Relaxed surfaces of Zr3Ta3C (Fd-3m)

Miller indices refer to the conventional cell with roughly a = 12.5 Å. A slab's termination, or an adsorbate's site, needn't be the most stable one. Unless it was free, the lattice is the bulk crystal's, which may come from another functional.

A (111) slab (8 C, 24 Ta and 24 Zr atoms), relaxed in PBEsol with the first 21 atoms held:
56
Lattice="8.8983 0 0 -4.4492 7.7062 0 0 0 27.857" pbc="T T F"
Ta 0 0 11.581
Ta 4.449 0 11.581
Ta -2.225 3.853 11.581
C 2.225 3.853 11.581
Ta 6.674 1.284 12.48
Zr 0.563 2.894 12.949
Zr 3.886 2.894 12.949
Zr 2.225 5.771 12.949
Ta 2.225 0.42 13.092
Ta -0.749 5.57 13.092
Ta 5.198 5.57 13.092
Zr 5.013 0.325 14.765
Zr 8.335 0.325 14.765
Zr 6.674 3.202 14.765
C 0 2.569 15.214
C 4.449 2.569 15.214
Ta -2.225 6.422 15.214
C 2.225 6.422 15.214
Zr 2.225 1.935 15.662
Zr 0.563 4.812 15.662
Zr 3.886 4.812 15.662
Zr 0.637 2.937 7.658
Zr 3.812 2.937 7.658
Zr 2.225 5.686 7.658
Ta 6.674 1.284 7.877
C 2.225 1.33 7.991
C 0.039 5.115 7.991
C 4.41 5.115 7.991
Zr -2.225 4.465 8.463
Zr -3.919 7.4 8.463
Zr -0.53 7.4 8.463
Ta -0.759 2.13 9.998
Ta 5.208 2.13 9.998
Ta 2.225 7.298 9.998
Zr 2.225 1.931 10.262
Zr 0.56 4.814 10.262
Zr 3.889 4.814 10.262
Ta -2.225 6.422 10.666
Zr -0.554 2.249 17.445
Zr 5.003 2.249 17.445
Ta -2.225 4.732 17.389
Zr 2.225 7.061 17.445
Ta -3.688 7.266 17.389
Ta -0.762 7.266 17.389
Ta 2.225 3.853 17.979
C 6.674 1.284 18.814
Ta 2.225 1.311 18.88
Ta 0.023 5.124 18.88
Ta 4.426 5.124 18.88
Ta -2.225 6.422 19.778
Zr 5.019 0.329 19.986
Zr 8.329 0.329 19.986
Zr 6.674 3.196 19.986
Ta 0.835 3.051 20.446
Ta 3.614 3.051 20.446
Ta 2.225 5.458 20.446

A (331) slab (16 C, 48 Ta and 48 Zr atoms), relaxed in PBEsol with the first 47 atoms held:
112
Lattice="8.8983 0 0 4.4492 19.3934 0 0 0 27.5716" pbc="T T F"
Ta 2.225 6.968 11.411
Ta 6.674 13.436 11.425
Zr 6.674 0.265 11.474
Ta 9.647 16.837 12.139
Ta 12.599 16.837 12.139
Zr 3.886 9.316 12.206
Zr 9.462 9.316 12.206
Zr 6.674 16.596 12.196
Zr 5.013 2.933 12.552
Zr 8.335 2.933 12.552
Ta 2.225 4.593 12.74
C 6.674 4.593 12.74
Ta 4.449 14.29 12.74
Ta 8.898 14.29 12.74
Zr 5.013 6.253 12.927
Zr 8.335 6.253 12.927
Ta 5.198 11.743 13.34
Ta 8.15 11.743 13.34
Zr 11.123 11.983 13.283
Zr 5.013 19.264 13.274
Zr 8.335 19.264 13.274
Zr 6.674 8.921 14.005
Ta 2.225 2.218 14.069
Ta 11.123 15.144 14.055
C 4.449 8.166 14.183
C 8.898 8.166 14.183
C 6.674 17.862 14.183
Ta 11.123 17.862 14.183
Ta 6.674 1.187 14.312
Ta 6.674 14.113 14.298
Zr 2.225 7.41 14.361
Ta 3.7 4.588 15.026
Ta 9.647 4.588 15.026
Zr 6.674 4.348 15.083
Zr 5.013 16.461 15.093
Zr 8.335 16.461 15.093
Zr 3.886 10.078 15.439
Zr 9.462 10.078 15.439
Ta 4.449 2.041 15.627
Ta 8.898 2.041 15.627
Ta 6.674 11.738 15.627
C 11.123 11.738 15.627
Zr 3.886 13.398 15.814
Zr 9.462 13.398 15.814
Zr 5.013 7.016 16.161
Zr 8.335 7.016 16.161
Zr 6.674 19.128 16.17
Zr 5.04 4.922 7.809
Zr 8.308 4.922 7.809
Ta 6.674 7.326 8.273
Ta 2.224 3.444 8.44
C 6.674 3.562 8.47
Ta 2.225 6.215 8.522
Zr 6.676 12.058 8.581
Ta 5.221 9.617 9.192
Ta 8.126 9.617 9.19
C 6.673 13.958 9.346
Zr 5.087 2.247 9.44
Zr 8.261 2.247 9.44
Zr 2.224 9.39 9.487
Zr 5.051 15.394 9.795
Zr 8.295 15.393 9.794
Ta 4.451 7.125 9.873
Ta 8.897 7.125 9.873
C 6.673 16.943 9.882
Ta 11.122 17.067 9.866
Zr 5.075 18.532 10.194
Zr 8.272 18.532 10.193
Ta 3.686 4.554 10.406
Ta 9.663 4.554 10.407
Zr 6.674 4.882 10.483
Zr 3.932 12 10.517
Zr 9.415 12 10.515
Zr 2.225 1.82 11.097
Ta 11.123 14.542 11.063
C 4.455 1.027 11.233
C 8.893 1.027 11.233
Ta 6.674 7.977 11.165
Ta 6.674 10.657 11.272
C 11.123 10.716 11.287
Ta 9.657 18.849 16.298
Ta 12.588 18.849 16.298
Ta 6.673 9.401 16.938
Zr 11.123 16.075 16.876
Ta 2.225 2.91 17.006
C 6.674 5.628 17.108
Ta 2.224 5.66 17.103
C 4.473 15.273 17.066
C 8.875 15.273 17.068
Ta 2.225 8.341 17.166
Zr 6.674 14.603 17.166
Ta 6.673 1.793 17.317
Zr 11.123 11.326 17.828
Zr 4.982 4.332 17.857
Zr 8.364 4.331 17.858
Ta 5.325 11.842 18.015
Ta 8.022 11.843 18.015
Zr 5.067 17.147 18.185
Zr 8.28 17.147 18.185
Ta 8.905 9.247 18.449
Ta 4.443 9.246 18.45
C 6.672 18.732 18.468
Ta 11.122 18.701 18.544
Zr 0.607 0.91 18.581
Zr 3.839 0.91 18.582
Zr 6.674 7.058 18.856
C 2.224 2.342 19.077
Ta 3.66 6.741 19.166
Ta 9.686 6.742 19.165
Ta 6.675 10.158 19.654
Zr 2.224 4.246 19.805
Ta 2.224 8.92 19.956

A (511) slab (20 C, 60 Ta and 60 Zr atoms), relaxed in PBEsol with the first 40 atoms held:
140
Lattice="8.8983 0 0 -4.4492 23.1185 0 0 0 27.1091" pbc="T T F"
Zr 2.225 10.486 11.597
Zr 0.563 2.883 11.888
Zr 3.886 2.883 11.888
Ta 6.674 7.27 12.044
C 0 10.275 12.344
C 4.449 10.275 12.344
C -2.225 21.834 12.344
Ta 2.225 21.834 12.344
Ta 2.225 13.28 12.643
Zr -0.563 17.667 12.8
Zr 5.013 17.667 12.8
Zr 6.674 10.064 13.091
Zr 2.225 5.349 13.413
Zr 0.563 8.248 13.405
Zr 3.886 8.248 13.405
Ta 2.225 16.12 13.447
Ta 5.198 0.712 13.459
Ta 8.15 0.712 13.459
C 2.225 2.997 13.555
Ta 6.674 2.997 13.555
Ta 0 14.556 13.555
Ta 4.449 14.556 13.555
Zr 2.225 0.645 13.696
Ta -0.749 5.282 13.651
Ta 5.198 5.282 13.651
Ta -2.225 12.992 13.662
Zr -3.886 20.864 13.704
Zr -0.563 20.864 13.704
Zr 2.225 19.049 14.019
Zr 0.563 11.445 14.309
Zr 3.886 11.445 14.309
Ta -2.225 15.832 14.466
C 2.225 7.278 14.765
Ta 6.674 7.278 14.765
C 0 18.837 14.765
C 4.449 18.837 14.765
Ta 2.225 21.842 15.065
Zr 0.563 3.111 15.222
Zr 3.886 3.111 15.222
Zr -2.225 18.626 15.512
Ta -2.225 19.294 7.857
Zr 4.913 0.448 8.167
Zr 8.434 0.448 8.167
Ta -2.225 22.044 8.496
Ta 0.914 6.714 8.595
Ta 3.535 6.714 8.595
Ta 2.225 9.143 8.645
Zr 2.225 16.023 8.626
Ta 0.755 11.326 8.677
Ta 3.694 11.326 8.677
Ta -0.117 20.562 8.702
Ta 4.566 20.562 8.702
Zr -0.641 13.961 8.759
Zr 5.09 13.961 8.759
Ta 2.225 18.977 8.836
Zr -0.296 3.628 8.854
Zr 4.745 3.628 8.854
C 6.674 4.475 9.104
Zr 6.674 6.733 9.109
Zr 6.674 11 9.121
Zr 2.225 1.744 9.385
Zr -0.586 17.568 9.593
Zr 5.036 17.568 9.593
Ta 2.225 21.801 9.573
C -0.027 1.68 9.915
C 4.476 1.68 9.915
Ta 2.225 13.157 9.863
Ta 2.225 4.66 10.013
C -2.225 13.143 9.999
C 6.674 8.76 10.079
Zr -0.173 9.056 10.429
Zr 4.622 9.056 10.429
Zr 6.674 1.449 10.706
Ta 0.732 15.221 10.945
Ta 3.717 15.221 10.945
Ta 2.225 7.527 11.022
Zr -2.225 19.911 11.02
Zr -3.878 22.751 11.009
Zr -0.572 22.751 11.009
Ta 0.076 5.939 11.102
Ta 4.373 5.939 11.102
Ta 2.225 17.547 11.132
Ta 6.674 4.446 11.206
C -2.225 17.527 11.157
Ta 0.746 19.842 11.197
Ta 3.703 19.842 11.197
Zr -0.466 12.263 11.319
Zr 4.915 12.263 11.319
Zr -2.225 15.153 11.318
Zr 0.481 16.842 15.822
Zr 3.968 16.842 15.822
Ta 6.674 1.577 15.93
Ta -0.742 9.212 15.926
Ta 5.191 9.212 15.926
Ta 0.02 0.019 16.009
Ta 4.43 0.019 16.009
Ta 6.674 11.521 15.951
C 2.225 11.553 16.005
Zr 2.225 13.933 15.969
Zr 0.587 6.319 16.121
Zr 3.862 6.319 16.121
Zr 2.225 9.146 16.111
Ta -0.763 13.898 16.138
Ta 5.213 13.898 16.138
Ta -2.225 21.598 16.146
Zr 6.674 4.505 16.404
Zr 0.216 20.074 16.687
Zr 4.233 20.074 16.687
Ta 2.225 1.348 16.878
C -0.015 4.279 17.184
C 4.464 4.279 17.184
C 2.225 15.978 17.223
Ta -2.225 16.009 17.289
C 2.225 20.327 17.339
Ta 6.674 7.229 17.568
Zr 0.571 11.378 17.571
Zr 3.878 11.378 17.571
Zr 2.225 4.108 17.772
Zr 2.225 22.396 17.959
Zr -0.376 2.252 18.134
Zr 4.826 2.252 18.134
C -0.031 13.422 18.064
C 4.48 13.422 18.064
Zr 2.225 18.141 18.091
Ta 6.674 10.018 18.261
Ta -0.77 17.89 18.403
Ta 5.22 17.89 18.403
Ta 0.113 8.418 18.462
Ta 4.336 8.418 18.462
Ta -2.225 20.051 18.451
Ta 2.225 6.942 18.638
Zr -2.225 13.047 18.595
Zr 0.615 15.347 18.611
Zr 3.834 15.347 18.611
Ta -3.576 22.526 18.588
Ta -0.873 22.526 18.588
Zr -0.454 5.383 18.965
Zr 4.903 5.383 18.965
Ta 2.225 9.622 19.337
Ta 2.225 1.621 19.518

A (211) slab (16 C, 48 Ta and 48 Zr atoms), relaxed in PBEsol with the first 50 atoms held:
112
Lattice="8.8983 0 0 0 21.7963 0 0 0 25.2749" pbc="T T F"
Zr 6.674 4.081 10.719
Zr 6.674 20.428 10.719
Ta 6.674 13.02 10.933
Ta 0.749 20.286 10.921
Ta 3.7 20.286 10.921
Zr 0.563 5.897 11.028
Zr 3.886 5.897 11.028
Zr 0.563 11.346 11.028
Zr 3.886 11.346 11.028
C 0 3.633 11.353
C 4.449 3.633 11.353
Ta 0 14.531 11.353
Ta 4.449 14.531 11.353
Zr 5.013 1.368 11.678
Zr 8.335 1.368 11.678
Zr 5.013 17.715 11.678
Zr 8.335 17.715 11.678
Ta 5.198 8.776 11.785
Ta 8.15 8.776 11.785
Ta 2.225 16.042 11.773
Zr 2.225 3.185 11.987
Zr 2.225 8.634 11.987
Ta 2.225 0 12.637
C 6.674 0 12.637
Ta 6.674 6.366 12.637
C 2.225 10.898 12.637
Ta 6.674 10.898 12.637
Ta 6.674 15.43 12.637
Zr 2.225 13.163 13.288
Zr 2.225 18.612 13.288
Ta 2.225 5.755 13.502
Ta 5.198 13.02 13.489
Ta 8.15 13.02 13.489
Zr 5.013 4.081 13.597
Zr 8.335 4.081 13.597
Zr 5.013 20.428 13.597
Zr 8.335 20.428 13.597
Ta 0 7.265 13.922
Ta 4.449 7.265 13.922
C 0 18.164 13.922
C 4.449 18.164 13.922
Zr 0.563 10.45 14.247
Zr 3.886 10.45 14.247
Zr 0.563 15.899 14.247
Zr 3.886 15.899 14.247
Ta 6.674 8.776 14.342
Ta 0.749 1.511 14.354
Ta 3.7 1.511 14.354
Zr 6.674 1.368 14.556
Zr 6.674 17.715 14.556
Ta 6.674 20.9 7.575
Ta 6.674 3.652 7.762
Zr 2.225 5.997 8.336
Ta 5.241 5.758 8.35
Ta 8.107 5.758 8.35
Zr 2.225 11.079 8.374
Ta 2.225 20.24 8.431
Zr 4.657 12.987 8.463
Zr 8.69 12.987 8.463
Zr 5.057 18.724 8.645
Zr 8.291 18.724 8.645
Ta 4.495 21.787 8.74
Ta 8.852 21.787 8.74
C 0.04 10.806 8.76
C 4.409 10.806 8.76
C 6.674 12.941 8.828
Ta 0.831 15.988 9.144
Ta 3.618 15.988 9.144
Ta 6.674 1.446 9.18
Zr 0.436 3.248 9.206
Zr 4.013 3.248 9.206
Zr 0.557 8.608 9.199
Zr 3.893 8.608 9.199
Zr 6.674 10.559 9.392
Zr 6.674 15.847 9.535
Ta 2.225 0.892 10.016
Ta 6.674 7.225 10
Ta 2.225 13.662 10.007
C 2.225 7.273 10.066
Ta 2.225 18.125 10.094
C 6.674 18.114 10.068
C 6.674 3.64 15.208
Ta 2.225 3.695 15.242
Ta 2.225 8.241 15.172
C 2.225 14.41 15.2
Ta 2.225 20.939 15.244
Ta 6.674 14.604 15.289
C 2.225 17.263 15.28
Zr 6.674 5.871 15.663
Zr 6.674 11.339 15.781
Zr 0.549 18.514 16.036
Zr 3.9 18.514 16.036
Zr 0.546 13.166 16.085
Zr 3.903 13.166 16.085
Ta 0.778 5.87 16.181
Ta 3.672 5.87 16.181
Ta 6.674 20.283 16.172
C 0.009 10.958 16.486
C 4.441 10.958 16.486
Ta 4.532 21.772 16.487
Ta 8.815 21.772 16.487
Zr 5.042 3.036 16.631
Zr 8.306 3.036 16.631
Zr 4.79 8.754 16.686
Zr 8.557 8.754 16.686
Ta 2.225 1.545 16.831
Zr 2.225 10.563 16.946
Zr 2.225 15.819 16.916
Ta 5.251 16.043 16.886
Ta 8.096 16.043 16.886
Ta 6.674 0.824 17.684
Ta 2.225 7.612 17.725

A (311) slab (12 C, 36 Ta and 36 Zr atoms), relaxed in PBEsol with the first 34 atoms held:
84
Lattice="8.8983 0 0 -4.4492 14.7562 0 0 0 26.3084" pbc="T T F"
Ta 2.225 1.109 11.22
Zr 6.674 4.355 11.307
Zr 0.563 6.198 11.294
Zr 3.886 6.198 11.294
Ta -0.749 9.165 11.539
Ta 5.198 9.165 11.539
Zr 2.225 9.059 11.762
C 0 4.024 12.009
C 4.449 4.024 12.009
Ta -2.225 11.402 12.009
C 2.225 11.402 12.009
Zr 2.225 13.746 12.255
Ta -3.7 13.64 12.478
Ta -0.749 13.64 12.478
Zr 5.013 1.851 12.723
Zr 8.335 1.851 12.723
Zr 2.225 3.693 12.711
Ta 6.674 6.94 12.798
Zr 0.563 11.241 13.672
Zr 3.886 11.241 13.672
Ta 2.225 6.488 13.756
Ta 2.225 0.671 13.906
C 6.674 0.671 13.906
Ta 0 8.049 13.906
Ta 4.449 8.049 13.906
Zr -0.563 4.856 14.14
Zr 5.013 4.856 14.14
Ta -2.225 9.609 14.056
Ta 2.225 9.158 15.014
Zr -2.225 12.404 15.101
Zr 0.563 14.247 15.089
Zr 3.886 14.247 15.089
Ta 0.749 2.457 15.333
Ta 3.7 2.457 15.333
Zr -0.412 12.698 7.696
Zr 4.861 12.698 7.696
Ta 5.339 1.069 7.757
Ta 8.009 1.069 7.757
Zr 2.225 10.911 7.802
Ta 6.674 3.497 8.24
Zr 2.225 1.039 8.286
C 0.015 10.636 8.271
C 4.434 10.636 8.271
Ta -0.806 5.699 8.613
Ta 5.255 5.699 8.613
Zr 2.225 5.451 8.733
C 2.225 3.153 8.933
Ta 2.225 13.588 8.855
Zr 0.582 8.531 9.018
Zr 3.867 8.531 9.018
Zr -2.225 10.343 9.019
Zr 0.29 3.179 9.879
Zr 4.159 3.179 9.879
Ta -2.225 13.174 9.905
C 2.225 7.33 10.064
Ta 6.674 7.322 10.069
Ta 0.038 14.717 10.066
Ta 4.412 14.717 10.066
Ta 6.674 1.555 10.219
Zr 0.57 11.557 10.409
Zr 3.879 11.557 10.409
Zr 6.674 2.293 15.51
Ta 2.225 4.736 15.832
C 6.674 4.672 15.79
C -0.015 12.066 15.831
C 4.464 12.066 15.831
Zr 6.674 7.001 15.966
C -2.225 9.26 16.083
Ta 0.813 7.01 16.417
Ta 3.636 7.01 16.417
Zr 2.225 11.836 16.376
Zr -0.261 9.897 16.541
Zr 4.71 9.897 16.541
Ta 2.225 0.211 16.626
Zr -0.61 4.326 17.306
Zr 5.059 4.326 17.306
Ta -0.091 1.293 17.678
Ta 4.54 1.293 17.678
Ta 2.225 9.009 17.708
Ta 2.225 14.57 17.662
Ta 2.225 2.881 17.758
Zr -0.431 12.95 17.756
Zr 4.881 12.95 17.756
Ta 6.674 2.395 18.721

A (511) slab (20 C, 60 Ta and 60 Zr atoms), relaxed in PBEsol with the first 43 atoms held:
140
Lattice="8.8983 0 0 -4.4492 23.1185 0 0 0 26.8093" pbc="T T F"
Zr 0.563 6.308 11.282
Zr 3.886 6.308 11.282
Zr 2.225 9.207 11.274
Zr 6.674 4.492 11.597
Zr 0.563 20.008 11.888
Zr 3.886 20.008 11.888
Ta 2.225 1.276 12.044
C 0 4.281 12.344
C 4.449 4.281 12.344
Ta -2.225 15.84 12.344
C 2.225 15.84 12.344
Ta 6.674 7.286 12.643
Zr 0.563 11.673 12.8
Zr 3.886 11.673 12.8
Zr 2.225 4.07 13.091
Zr 5.013 2.255 13.405
Zr 8.335 2.255 13.405
Ta 6.674 10.127 13.447
Zr 2.225 22.473 13.413
Ta -0.749 17.837 13.459
Ta 5.198 17.837 13.459
Ta 0 8.562 13.555
Ta 4.449 8.562 13.555
Ta -2.225 20.122 13.555
C 2.225 20.122 13.555
Ta 2.225 6.998 13.662
Zr 0.563 14.87 13.704
Zr 3.886 14.87 13.704
Zr 2.225 17.77 13.696
Ta -3.7 22.406 13.651
Ta -0.749 22.406 13.651
Zr -2.225 13.055 14.019
Zr -0.563 5.452 14.309
Zr 5.013 5.452 14.309
Ta 2.225 9.838 14.466
Ta 2.225 1.284 14.765
C 6.674 1.284 14.765
C 0 12.844 14.765
C 4.449 12.844 14.765
Ta -2.225 15.849 15.065
Zr 0.563 20.236 15.222
Zr 3.886 20.236 15.222
Zr 2.225 12.632 15.512
Ta 2.225 21.514 7.524
Ta 2.225 13.476 7.784
Zr -0.445 17.704 8.132
Zr 4.894 17.704 8.132
Ta 5.34 0.624 8.506
Ta 8.007 0.624 8.506
Zr 0.623 7.789 8.499
Zr 3.826 7.789 8.499
Zr 6.674 10.073 8.502
Ta 2.225 16.167 8.477
Ta 6.674 3.088 8.619
Ta -0.756 5.239 8.7
Ta 5.205 5.239 8.7
Ta 0.113 14.69 8.657
Ta 4.336 14.69 8.657
Zr -0.274 20.878 8.846
Zr 4.723 20.878 8.846
Ta -2.225 13.102 8.86
C -0.059 9.706 9.034
C 4.508 9.706 9.034
Zr 2.225 0.757 9.067
Zr 2.225 4.938 9.076
C -2.225 21.683 9.168
Zr 2.225 18.98 9.323
Zr 0.575 11.733 9.546
Zr 3.874 11.733 9.546
Ta -2.225 15.882 9.56
Ta 6.674 7.11 9.825
C 2.225 7.168 9.882
C -0.022 18.851 9.903
C 4.471 18.851 9.903
C 2.225 2.748 10.071
Ta 2.225 21.772 10.209
Zr 0.175 3.051 10.438
Zr 4.274 3.051 10.438
Zr -2.225 18.618 10.691
Ta 6.674 1.518 10.982
Ta -0.759 9.213 10.968
Ta 5.208 9.213 10.968
Zr 2.225 13.974 11.005
Zr 0.577 16.802 10.994
Zr 3.872 16.802 10.994
C 2.225 11.569 11.12
Ta 0.044 23.097 11.113
Ta 4.405 23.097 11.113
Ta -2.225 11.581 11.16
Ta -0.742 13.898 11.189
Ta 5.191 13.898 11.189
Ta -2.225 21.587 11.237
Zr 6.674 7.96 15.79
Zr -0.477 10.862 15.811
Zr 4.926 10.862 15.811
Ta 0.747 3.27 15.918
Ta 3.702 3.27 15.918
Ta -2.225 18.701 15.929
Ta 2.225 5.564 15.979
C 6.674 5.585 15.956
Ta 0.048 17.171 16.017
Ta 4.401 17.171 16.017
Zr 5.033 0.362 16.11
Zr 8.314 0.362 16.11
Zr 6.674 3.202 16.095
Ta 2.225 15.575 16.121
Ta 0.73 7.888 16.163
Ta 3.72 7.888 16.163
Zr -2.225 21.668 16.377
Zr -0.245 14.056 16.713
Zr 4.694 14.056 16.713
C 6.674 9.953 17.119
Ta 2.225 18.444 17.121
Ta 2.225 9.954 17.235
C -0.012 21.441 17.17
C 4.462 21.441 17.17
Zr -0.586 5.538 17.517
Zr 5.035 5.538 17.517
C -2.225 14.249 17.491
Ta 2.225 1.31 17.558
Zr 2.225 21.33 17.752
Zr -2.225 16.391 17.949
Zr -2.225 12.034 18.123
Zr -0.489 19.48 18.088
Zr 4.938 19.48 18.088
Ta 2.225 4.13 18.28
Ta -0.117 2.526 18.41
Ta 4.567 2.526 18.41
Zr -0.637 9.121 18.354
Zr 5.086 9.121 18.354
Ta 0.774 11.778 18.425
Ta 3.675 11.778 18.425
Ta 2.225 13.998 18.416
Zr 2.225 7.085 18.48
Ta 0.874 16.444 18.493
Ta 3.575 16.444 18.493
Ta 6.674 1.035 18.622
Zr -3.969 22.613 18.936
Zr -0.48 22.613 18.936
Ta 6.674 3.792 19.251

A (100) slab (8 C, 24 Ta and 24 Zr atoms), relaxed in PBEsol:
56
Lattice="8.8983 0 0 0 8.8983 0 0 0 27.5841" pbc="T T F"
Ta 6.674 2.539 7.75
Ta 5.338 0.159 8.026
Ta 8.009 0.159 8.026
Zr 2.225 8.738 8.57
Zr 0.208 5.984 9.07
Zr 4.241 5.984 9.07
Zr 0.349 2.691 9.229
Zr 4.101 2.691 9.229
C 2.225 6.569 9.159
Ta 6.674 7.433 9.91
Zr 6.674 4.374 10.131
Ta 6.674 1.519 10.226
C 0.015 4.449 10.637
C 4.434 4.449 10.637
Ta 4.499 8.867 10.621
Ta 8.848 8.867 10.621
Ta 2.225 1.473 11.124
Ta 2.225 7.39 11.131
Zr 2.225 4.472 11.37
Zr 5.014 6.152 12.214
Zr 8.333 6.152 12.214
Zr 4.986 2.81 12.287
Zr 8.362 2.81 12.287
Zr 6.674 0.015 13.033
Ta 0.76 0.009 13.242
Ta 3.689 0.009 13.242
Ta 2.225 2.224 13.773
C 6.674 2.237 13.822
Ta 2.225 6.674 13.811
C 6.674 6.686 13.762
Ta 0.76 4.458 14.342
Ta 3.689 4.458 14.342
Zr 6.674 4.465 14.551
Zr 4.986 7.259 15.297
Zr 8.362 7.259 15.297
Zr 5.014 1.703 15.37
Zr 8.333 1.703 15.37
Zr 2.225 0.023 16.214
Ta 2.225 2.941 16.453
Ta 2.225 5.922 16.461
C 0.015 -0.001 16.947
C 4.434 -0.001 16.947
Ta 4.499 4.418 16.963
Ta 8.848 4.418 16.963
Ta 6.674 5.968 17.358
Zr 6.674 8.823 17.453
Ta 6.674 2.983 17.674
C 2.225 2.12 18.425
Zr 0.349 7.14 18.355
Zr 4.101 7.14 18.355
Zr 0.208 1.535 18.514
Zr 4.241 1.535 18.514
Zr 2.225 4.289 19.014
Ta 5.338 4.608 19.558
Ta 8.009 4.608 19.558
Ta 6.674 6.988 19.834

A (110) slab (12 C, 36 Ta and 36 Zr atoms), relaxed in PBEsol with the first 34 atoms held:
84
Lattice="8.8983 0 0 0 12.5841 0 0 0 28.1621" pbc="T T F"
Ta 2.225 0.529 11.764
Ta 6.674 12.055 11.764
Zr 5.013 4.719 11.949
Zr 8.335 4.719 11.949
Zr 0.563 7.865 11.949
Zr 3.886 7.865 11.949
Ta 2.225 3.146 12.513
C 6.674 3.146 12.513
C 2.225 9.438 12.513
Ta 6.674 9.438 12.513
Zr 5.013 1.573 13.076
Zr 8.335 1.573 13.076
Zr 0.563 11.011 13.076
Zr 3.886 11.011 13.076
Ta 2.225 5.763 13.261
Ta 6.674 6.822 13.261
C 0 0 14.737
C 4.449 0 14.737
Zr 2.225 0.776 14.737
Ta 0.749 3.675 14.737
Ta 3.7 3.675 14.737
Zr 6.674 3.922 14.737
Ta 0 6.292 14.737
Ta 4.449 6.292 14.737
Zr 2.225 8.662 14.737
Ta 5.198 8.909 14.737
Ta 8.15 8.909 14.737
Zr 6.674 11.808 14.737
Ta 2.225 5.763 16.213
Ta 6.674 6.822 16.213
Zr 5.013 1.573 16.398
Zr 8.335 1.573 16.398
Zr 0.563 11.011 16.398
Zr 3.886 11.011 16.398
Zr 5.011 1.727 7.762
Zr 8.336 1.727 7.762
Zr 0.562 10.857 7.762
Zr 3.887 10.857 7.762
C 6.674 3.191 8.11
Ta 2.225 3.352 8.07
Ta 6.674 9.232 8.07
C 2.225 9.393 8.11
Ta 2.225 0.576 8.762
Zr 5.09 4.694 8.769
Zr 8.258 4.694 8.769
Zr 0.641 7.89 8.769
Zr 3.809 7.89 8.769
Ta 6.674 12.008 8.762
Ta 0.768 2.668 10.218
Ta 3.681 2.668 10.218
C 0 6.292 10.233
C 4.449 6.292 10.233
Ta 5.217 9.917 10.218
Ta 8.13 9.917 10.218
Ta 0 0 10.272
Ta 4.449 0 10.272
Zr 2.225 5.489 10.288
Zr 6.674 7.095 10.288
Zr 6.674 2.347 10.364
Zr 2.225 10.237 10.364
C 6.674 3.112 17.02
Ta 2.225 3.167 17.049
Ta 6.674 9.417 17.049
C 2.225 9.472 17.02
Zr 4.982 4.657 17.486
Zr 8.366 4.657 17.486
Zr 0.533 7.927 17.486
Zr 3.917 7.927 17.486
Ta 2.225 0.559 17.709
Ta 6.674 12.025 17.709
C 0 6.292 18.93
C 4.449 6.292 18.93
Zr 6.674 2.163 19.031
Zr 2.225 10.421 19.031
Zr 2.225 5.631 19.124
Zr 6.674 6.953 19.124
Ta 0 0 19.156
Ta 4.449 0 19.156
Ta 0.861 2.648 19.347
Ta 3.588 2.648 19.347
Ta 5.31 9.936 19.347
Ta 8.037 9.936 19.347
Ta 2.225 0.642 20.536
Ta 6.674 11.942 20.536

A (311) slab (12 C, 36 Ta and 36 Zr atoms), relaxed in PBEsol with the first 31 atoms held:
84
Lattice="8.8983 0 0 -4.4492 14.7562 0 0 0 27.491" pbc="T T F"
Zr 0.563 11.241 12.168
Zr 3.886 11.241 12.168
Ta 2.225 6.488 12.252
Ta 2.225 0.671 12.402
C 6.674 0.671 12.402
Ta 0 8.049 12.402
Ta 4.449 8.049 12.402
Zr -0.563 4.856 12.636
Zr 5.013 4.856 12.636
Ta -2.225 9.609 12.553
Ta 2.225 9.158 13.511
Zr -2.225 12.404 13.597
Zr 0.563 14.247 13.585
Zr 3.886 14.247 13.585
Ta 0.749 2.457 13.83
Ta 3.7 2.457 13.83
Zr 6.674 2.352 14.053
Ta 2.225 4.695 14.3
C 6.674 4.695 14.3
C 0 12.073 14.3
C 4.449 12.073 14.3
Zr 6.674 7.038 14.546
Ta 0.749 6.933 14.769
Ta 3.7 6.933 14.769
Zr -0.563 9.9 15.014
Zr 5.013 9.9 15.014
Zr 2.225 11.742 15.002
Ta 2.225 0.232 15.089
Zr -0.563 4.534 15.963
Zr 5.013 4.534 15.963
Ta 2.225 14.537 16.046
Ta 2.225 13.719 7.58
Ta -2.225 13.187 8.543
Ta 4.551 0.038 8.614
Ta 8.796 0.038 8.614
Zr 0.477 3.143 8.589
Zr 3.972 3.143 8.589
Ta 6.674 1.56 8.659
Zr 0.609 11.744 9.017
Zr 3.84 11.744 9.017
Ta 2.225 1.113 9.65
Zr 6.674 4.222 9.965
Zr 0.502 6.103 9.951
Zr 3.947 6.103 9.951
Ta -0.749 9.056 9.992
Ta 5.198 9.056 9.992
Zr 2.225 9.123 10.447
C 0.012 4.007 10.516
C 4.437 4.007 10.516
Ta -2.225 11.304 10.488
C 2.225 11.417 10.531
Zr 2.225 13.786 10.788
Ta -3.679 13.625 10.933
Ta -0.77 13.625 10.933
Ta 6.674 7.009 11.09
Zr 5.031 1.812 11.225
Zr 8.316 1.812 11.225
Zr 2.225 3.65 11.274
Ta -0.041 1.344 16.197
Ta 4.49 1.344 16.197
C -2.225 8.753 16.267
Ta 2.225 8.757 16.254
Ta 2.225 2.893 16.375
Zr -0.281 12.924 16.437
Zr 4.731 12.924 16.437
Ta 6.674 2.514 17.255
Zr -0.572 7.533 17.301
Zr 5.022 7.533 17.301
C -2.225 13.035 17.345
Zr 2.225 5.655 17.361
Zr -2.225 10.671 17.548
Ta 0.802 10.408 17.696
Ta 3.648 10.408 17.696
C -0.026 5.421 18.086
C 4.475 5.421 18.086
Ta 2.225 12.574 18.094
Zr 2.225 0.357 18.161
C 2.225 2.687 18.432
Ta 5.319 0.287 18.617
Ta 8.029 0.287 18.617
Zr 6.674 5.15 18.62
Zr 0.213 3.246 18.782
Zr 4.237 3.246 18.782
Ta 6.674 2.225 19.945
